Relaxed surfaces of SnSi2O6 (C2/c)

Miller indices refer to the conventional cell with roughly a = 9.7 Å, b = 8.9 Å, c = 5.4 Å, beta = 109.5°. A slab's termination, or an adsorbate's site, needn't be the most stable one. Unless it was free, the lattice is the bulk crystal's, which may come from another functional.

A (110) slab with H added as an adsorbate (1 H, 24 O, 8 Si and 4 Sn atoms, net moment 1 μB), relaxed in r2SCAN with the first 27 atoms held:
37
Lattice="5.355 0 0 1.6265 6.3859 0 0 0 26.4022" pbc="T T F"
O 3.073 0.841 5.713
O 3.404 3.685 5.913
Sn 3.848 5.55 6.463
Si 3.201 2.202 6.667
O 2.145 6.363 6.898
O 1.821 2.221 7.543
O 4.507 2.086 7.628
Si 0.524 1.272 7.902
O 4.871 5.558 8.109
O 0.601 0.759 9.426
Si 4.724 4.864 9.542
O 3.312 4.079 9.614
O 5.999 3.913 9.776
Si 2.042 3.866 10.587
O 4.69 6.009 10.753
Sn 1.341 0.689 11.232
O 2.148 2.488 11.385
O 2.007 5.192 11.601
O 4.975 1.193 12.301
O 4.833 3.898 12.517
Sn 5.641 5.697 12.67
O 2.291 0.377 13.149
Si 4.939 2.52 13.315
O 0.983 2.473 14.126
O 3.669 2.307 14.288
Si 2.258 1.522 14.361
O 6.381 5.627 14.477
O 2.165 0.797 15.789
Si 6.225 5.034 15.949
O 4.786 4.293 16.06
O 2.096 3.998 16.253
Si 3.523 4.006 17.009
O 6.276 6.147 17.152
Sn 3.002 0.839 17.59
O 3.803 2.662 17.822
H 2.458 5.664 18.019
O 3.377 5.307 18.07

A (110) slab with H added as an adsorbate (1 H, 24 O, 8 Si and 4 Sn atoms, net moment 1 μB), relaxed in r2SCAN with the first 27 atoms held:
37
Lattice="5.355 0 0 1.6265 6.3859 0 0 0 26.4022" pbc="T T F"
O 3.073 0.841 5.713
O 3.404 3.685 5.913
Sn 3.848 5.55 6.463
Si 3.201 2.202 6.667
O 2.145 6.363 6.898
O 1.821 2.221 7.543
O 4.507 2.086 7.628
Si 0.524 1.272 7.902
O 4.871 5.558 8.109
O 0.601 0.759 9.426
Si 4.724 4.864 9.542
O 3.312 4.079 9.614
O 5.999 3.913 9.776
Si 2.042 3.866 10.587
O 4.69 6.009 10.753
Sn 1.341 0.689 11.232
O 2.148 2.488 11.385
O 2.007 5.192 11.601
O 4.975 1.193 12.301
O 4.833 3.898 12.517
Sn 5.641 5.697 12.67
O 2.291 0.377 13.149
Si 4.939 2.52 13.315
O 0.983 2.473 14.126
O 3.669 2.307 14.288
Si 2.258 1.522 14.361
O 6.381 5.627 14.477
O 2.129 0.786 15.782
Si 6.285 5.098 15.979
O 4.897 4.244 16.105
O 2.214 4.136 16.297
Si 3.625 3.992 17.044
O 6.249 6.254 17.114
Sn 2.96 0.849 17.573
O 3.804 2.637 17.867
O 3.629 5.183 18.246
H 4.032 4.864 19.061

A (110) slab with OH added as an adsorbate (1 H, 25 O, 8 Si and 4 Sn atoms, net moment 1 μB), relaxed in r2SCAN with the first 27 atoms held:
38
Lattice="5.355 0 0 1.6265 6.3859 0 0 0 26.4022" pbc="T T F"
O 3.073 0.841 5.713
O 3.404 3.685 5.913
Sn 3.848 5.55 6.463
Si 3.201 2.202 6.667
O 2.145 6.363 6.898
O 1.821 2.221 7.543
O 4.507 2.086 7.628
Si 0.524 1.272 7.902
O 4.871 5.558 8.109
O 0.601 0.759 9.426
Si 4.724 4.864 9.542
O 3.312 4.079 9.614
O 5.999 3.913 9.776
Si 2.042 3.866 10.587
O 4.69 6.009 10.753
Sn 1.341 0.689 11.232
O 2.148 2.488 11.385
O 2.007 5.192 11.601
O 4.975 1.193 12.301
O 4.833 3.898 12.517
Sn 5.641 5.697 12.67
O 2.291 0.377 13.149
Si 4.939 2.52 13.315
O 0.983 2.473 14.126
O 3.669 2.307 14.288
Si 2.258 1.522 14.361
O 6.381 5.627 14.477
O 2.106 0.79 15.769
Si 6.388 5.144 16.006
O 5.09 4.185 16.286
O 2.395 4.336 16.351
O 4.693 0.042 17.041
Si 3.749 4.111 17.211
Sn 2.949 0.873 17.522
O 3.639 2.672 17.949
H 0.501 0.628 17.994
O 4.009 5.388 18.244
O 1.224 0.948 18.622

A (110) slab (24 O, 8 Si and 4 Sn atoms), relaxed in HSE06+D4 with the first 27 atoms held:
36
Lattice="5.355 0 0 1.6265 6.3859 0 0 0 26.4022" pbc="T T F"
O 3.073 0.841 5.713
O 3.404 3.685 5.913
Sn 3.848 5.55 6.463
Si 3.201 2.202 6.667
O 2.145 6.363 6.898
O 1.821 2.221 7.543
O 4.507 2.086 7.628
Si 0.524 1.272 7.902
O 4.871 5.558 8.109
O 0.601 0.759 9.426
Si 4.724 4.864 9.542
O 3.312 4.079 9.614
O 5.999 3.913 9.776
Si 2.042 3.866 10.587
O 4.69 6.009 10.753
Sn 1.341 0.689 11.232
O 2.148 2.488 11.385
O 2.007 5.192 11.601
O 4.975 1.193 12.301
O 4.833 3.898 12.517
Sn 5.641 5.697 12.67
O 2.291 0.377 13.149
Si 4.939 2.52 13.315
O 0.983 2.473 14.126
O 3.669 2.307 14.288
Si 2.258 1.522 14.361
O 6.381 5.627 14.477
O 2.114 0.837 15.792
Si 6.469 5.106 15.991
O 5.175 4.157 16.347
O 2.489 4.3 16.258
O 4.841 0.014 16.991
Si 3.794 4.179 17.216
Sn 3.149 0.831 17.417
O 3.584 2.692 17.957
O 3.926 5.546 18.158

A (110) slab with OH added as an adsorbate (1 H, 25 O, 8 Si and 4 Sn atoms, net moment 1 μB), relaxed in HSE06+D4 with the first 27 atoms held:
38
Lattice="5.355 0 0 1.6265 6.3859 0 0 0 26.4022" pbc="T T F"
O 3.073 0.841 5.713
O 3.404 3.685 5.913
Sn 3.848 5.55 6.463
Si 3.201 2.202 6.667
O 2.145 6.363 6.898
O 1.821 2.221 7.543
O 4.507 2.086 7.628
Si 0.524 1.272 7.902
O 4.871 5.558 8.109
O 0.601 0.759 9.426
Si 4.724 4.864 9.542
O 3.312 4.079 9.614
O 5.999 3.913 9.776
Si 2.042 3.866 10.587
O 4.69 6.009 10.753
Sn 1.341 0.689 11.232
O 2.148 2.488 11.385
O 2.007 5.192 11.601
O 4.975 1.193 12.301
O 4.833 3.898 12.517
Sn 5.641 5.697 12.67
O 2.291 0.377 13.149
Si 4.939 2.52 13.315
O 0.983 2.473 14.126
O 3.669 2.307 14.288
Si 2.258 1.522 14.361
O 6.381 5.627 14.477
O 2.111 0.792 15.765
Si 6.402 5.125 15.994
O 5.108 4.168 16.276
O 2.414 4.327 16.321
O 4.709 0.022 17.029
Si 3.762 4.109 17.191
Sn 2.975 0.859 17.493
O 3.634 2.662 17.918
H 0.508 0.57 17.967
O 4 5.396 18.211
O 1.233 0.894 18.594

A (110) slab (24 O, 8 Si and 4 Sn atoms), relaxed in r2SCAN+rVV10:
36
Lattice="5.3345 0 0 1.6244 6.3605 0 0 0 26.3658" pbc="T T F"
O 3.052 0.855 6.961
O 3.381 3.684 7.155
Sn 3.832 5.541 7.711
Si 3.175 2.21 7.919
O 2.126 6.347 8.144
O 1.799 2.231 8.798
O 4.473 2.098 8.889
Si 0.507 1.277 9.153
O 4.874 5.548 9.345
O 0.583 0.748 10.671
O 3.302 4.068 10.833
Si 4.717 4.847 10.773
O 5.978 3.88 11.016
Si 2.047 3.847 11.82
O 4.685 5.991 11.983
Sn 1.337 0.686 12.468
O 2.164 2.473 12.625
O 2.01 5.168 12.837
O 4.949 1.193 13.529
O 4.795 3.887 13.741
Sn 5.622 5.674 13.897
O 2.274 0.37 14.383
Si 4.912 2.514 14.545
O 0.98 2.48 15.35
O 3.657 2.292 15.533
Si 2.241 1.514 15.593
O 6.376 5.613 15.695
O 2.085 0.812 17.021
Si 6.452 5.084 17.212
O 2.486 4.263 17.476
O 5.16 4.13 17.567
O 4.833 0.013 18.222
Si 3.783 4.15 18.447
Sn 3.127 0.82 18.655
O 3.578 2.676 19.211
O 3.907 5.506 19.405

A (11-1) slab (36 O, 12 Si and 6 Sn atoms), relaxed in r2SCAN+rVV10:
54
Lattice="6.5646 0 0 -0.7719 7.3228 0 0 0 27.3722" pbc="T T F"
O 1.149 2.378 7.252
O 2.565 5.829 7.815
O 3.61 3.285 8.131
Sn 1.795 3.988 8.213
Si 0.561 1.384 8.392
O 0.057 7.134 8.401
O 5.539 1.618 8.573
O -0.417 4.179 8.681
Si 4.924 3.059 8.963
Si 2.817 6.26 9.382
O 1.267 2.092 9.779
Sn -0.353 5.835 9.86
O 3.199 0.401 9.979
O 1.669 5.163 9.982
O 4.263 5.935 9.973
O 4.576 3.098 10.552
Si 2.032 1.107 10.836
O 0.169 7.266 11.287
O -0.373 4.761 11.699
Si 5.126 3.532 11.996
O 2.497 1.856 12.176
O 5.867 2.319 12.72
O 2.168 6.08 12.867
O 3.996 4.159 12.972
Sn 0.218 6.154 13.092
O 4.72 6.666 13.303
Si 3.497 5.568 13.577
Si 2.296 1.755 13.795
O 1.072 0.657 14.069
Sn 5.575 1.168 14.281
O 1.796 3.164 14.4
O 3.625 1.243 14.506
O -0.074 5.004 14.653
O 3.296 5.467 15.196
Si 0.666 3.791 15.376
O 6.166 2.562 15.674
O 5.624 0.057 16.085
Si 3.76 6.216 16.536
O 1.216 4.225 16.821
O 1.53 1.388 17.399
O 4.123 2.16 17.391
O 2.593 6.922 17.394
Sn 6.146 1.487 17.512
O 4.526 5.231 17.594
Si 2.975 1.063 17.991
Si 0.869 4.264 18.409
O 6.21 3.143 18.691
O 0.254 5.705 18.799
O 5.736 0.189 18.971
Si 5.232 5.938 18.981
Sn 3.998 3.335 19.159
O 2.183 4.038 19.241
O 3.228 1.494 19.557
O 4.644 4.945 20.12

A (10-1) slab (48 O, 16 Si and 8 Sn atoms), relaxed in r2SCAN+rVV10:
72
Lattice="8.8878 0 0 0 9.337 0 0 0 24.9754" pbc="T T F"
O 3.902 3.1 7.244
O 0.542 7.769 7.244
O 2.387 0.736 7.511
O 2.056 5.404 7.511
Si 3.244 1.914 8.153
O 8.87 1.962 8.208
Si 1.199 6.582 8.153
O 4.462 6.631 8.208
Sn 0.705 0.056 8.33
Sn 3.739 4.725 8.33
O 4.389 1.221 9.07
O 0.054 5.889 9.07
O 2.294 2.889 9.184
O 2.15 7.558 9.184
Si 0.739 2.468 9.57
Si 3.705 7.137 9.57
O 5.16 3.588 9.738
O 8.172 8.257 9.738
O 6.826 1.492 10.128
O 6.506 6.16 10.128
Si 5.313 1.981 10.151
Si 8.019 6.65 10.151
O 0.853 0.943 10.26
O 3.591 5.611 10.26
O 0.133 3.503 10.652
O 4.311 8.171 10.652
Sn 7.927 0.282 11.224
Sn 5.405 4.951 11.224
O 4.735 1.756 11.663
O 8.596 6.425 11.663
Si 8.317 3.41 12.132
O 6.812 3.921 12.139
Si 5.015 8.079 12.132
O 6.52 8.589 12.139
O 3.928 4.06 12.436
O 0.515 8.728 12.436
O 8.372 1.801 12.54
O 4.959 6.469 12.54
O 2.368 1.939 12.836
Si 3.873 2.45 12.843
O 2.076 6.608 12.836
Si 0.571 7.118 12.843
O 0.292 4.104 13.312
O 4.152 8.772 13.312
Sn 0.961 0.909 13.752
Sn 3.483 5.578 13.752
O 4.577 2.357 14.324
O 8.755 7.026 14.324
O 8.034 0.249 14.715
O 5.297 4.917 14.715
Si 0.869 3.879 14.824
O 2.382 4.369 14.848
Si 3.575 8.547 14.824
O 2.062 9.037 14.848
O 0.716 2.272 15.237
O 3.728 6.941 15.237
Si 5.183 3.392 15.405
Si 8.149 8.06 15.405
O 6.738 2.971 15.792
O 6.594 7.639 15.792
O 8.833 4.639 15.906
O 4.498 9.308 15.906
Sn 8.183 1.135 16.645
Sn 5.149 5.804 16.645
O 4.426 3.898 16.767
Si 7.688 3.946 16.823
O 0.018 8.566 16.767
Si 5.643 8.615 16.823
O 6.5 0.456 17.464
O 6.831 5.124 17.464
O 8.346 2.76 17.731
O 4.986 7.428 17.731

A (110) slab (36 O, 12 Si and 6 Sn atoms), relaxed in r2SCAN+rVV10 with the first 24 atoms held:
54
Lattice="5.3345 0 0 1.6244 6.3605 0 0 0 32.7245" pbc="T T F"
Sn 1.334 0.675 12.491
O 2.124 2.477 12.573
O 2.026 5.148 12.867
O 4.933 1.213 13.499
O 4.835 3.884 13.793
Sn 5.625 5.685 13.874
O 2.266 0.344 14.388
Si 4.907 2.491 14.572
O 0.956 2.393 15.407
O 3.623 2.28 15.522
Si 2.24 1.447 15.64
O 6.416 5.809 15.673
O 2.168 0.702 17.051
Si 6.343 5.064 17.084
O 4.96 4.231 17.202
O 2.293 4.118 17.318
Si 3.676 4.02 18.153
O 6.317 6.167 18.337
Sn 2.958 0.826 18.85
O 3.748 2.627 18.931
O 3.65 5.299 19.226
O 1.223 1.363 19.857
O 1.125 4.035 20.152
Sn 1.915 5.836 20.233
O 3.04 0.866 6.964
O 3.371 3.686 7.176
Sn 3.817 5.552 7.707
Si 3.168 2.211 7.938
O 2.109 6.35 8.146
O 1.794 2.22 8.823
O 4.468 2.096 8.907
Si 0.498 1.267 9.173
O 4.857 5.586 9.34
O 0.578 0.718 10.684
O 3.298 4.086 10.825
Si 4.708 4.87 10.759
O 5.976 3.918 10.994
Si 2.037 3.86 11.802
O 4.683 5.994 11.987
O 3.9 0.517 20.738
Si 1.212 2.652 20.922
O 2.608 2.594 21.731
O 5.285 2.425 21.899
Si 3.875 1.641 21.965
O 2.671 5.793 22.04
O 3.726 0.925 23.384
Si 2.751 5.244 23.552
O 4.115 4.415 23.818
O 1.454 4.291 23.902
O 1.139 0.162 24.579
Si 5.415 4.301 24.786
Sn 4.767 0.96 25.017
O 5.212 2.825 25.549
O 5.543 5.645 25.761

A (100) slab (60 O, 20 Si and 10 Sn atoms), relaxed in r2SCAN+rVV10 with the first 34 atoms held:
90
Lattice="5.3345 0 0 0 8.8878 0 0 0 36.8358" pbc="T T F"
Sn 1.334 0.966 14.956
Sn 4.001 7.921 14.956
O 4.933 0.621 16.044
O 2.266 8.267 16.044
O 0.668 4.363 16.241
O 3.336 4.525 16.241
O 2.124 2.167 16.302
O 4.791 6.721 16.302
Si 2.051 3.697 16.754
Si 4.719 5.191 16.754
Si 4.907 0.747 17.708
Si 2.24 8.141 17.708
O 0.956 0.081 18.222
O 4.835 2.277 18.161
O 2.168 6.611 18.161
O 3.623 8.807 18.222
O 2.026 3.823 18.419
O 4.693 5.065 18.419
Sn 0.291 3.477 19.507
Sn 2.958 5.41 19.507
O 3.89 3.823 20.595
O 1.223 5.065 20.595
O 4.96 0.081 20.792
O 2.293 8.807 20.792
O 1.081 2.277 20.852
O 3.748 6.611 20.852
Si 1.009 0.747 21.305
Si 3.676 8.141 21.305
Si 3.865 3.697 22.259
Si 1.197 5.191 22.259
O 3.792 2.167 22.712
O 1.125 6.721 22.712
O 5.248 4.363 22.772
O 2.58 4.525 22.772
O 5.051 4.144 6.841
O 2.383 4.744 6.841
O 3.099 2.256 7.131
O 0.432 6.632 7.131
Si 3.577 3.78 7.426
Si 0.91 5.107 7.426
O 1.357 0.075 7.778
O 4.024 8.813 7.778
Si 2.742 0.919 8.052
Si 0.075 7.969 8.052
O 3.764 4.107 9.058
O 1.097 4.781 9.058
O 2.473 1.594 9.495
O 5.14 7.294 9.495
Sn 2.409 3.362 10.397
Sn 5.077 5.526 10.397
O 0.639 3.788 11.388
O 3.306 5.1 11.388
O 4.437 0.003 11.702
O 1.77 8.885 11.702
O 3.136 2.345 11.932
O 0.469 6.543 11.932
Si 3.109 0.76 12.224
Si 0.442 8.128 12.224
Si 0.614 3.681 13.086
Si 3.282 5.207 13.086
O 0.586 2.168 13.581
O 1.962 4.427 13.57
O 4.629 4.461 13.57
O 3.253 6.72 13.581
O 3.071 0.6 13.886
O 0.404 8.287 13.886
O 0.981 0.61 22.971
O 3.649 8.278 22.971
Sn 4.577 0.95 24.056
Sn 1.91 7.938 24.056
O 2.895 0.625 25.208
O 0.227 8.263 25.208
O 0.11 2.171 25.305
O 3.863 4.299 25.273
O 1.196 4.589 25.273
O 2.777 6.717 25.305
Si 5.28 3.688 25.762
Si 2.613 5.2 25.762
Si 2.901 0.749 26.88
Si 0.234 8.139 26.88
O 4.251 0.021 27.398
O 2.891 2.256 27.404
O 5.26 3.737 27.41
O 2.593 5.151 27.41
O 0.224 6.632 27.404
O 1.583 8.867 27.398
Sn 3.484 3.713 28.595
Sn 0.816 5.175 28.595
O 1.886 3.956 29.7
O 4.553 4.932 29.7
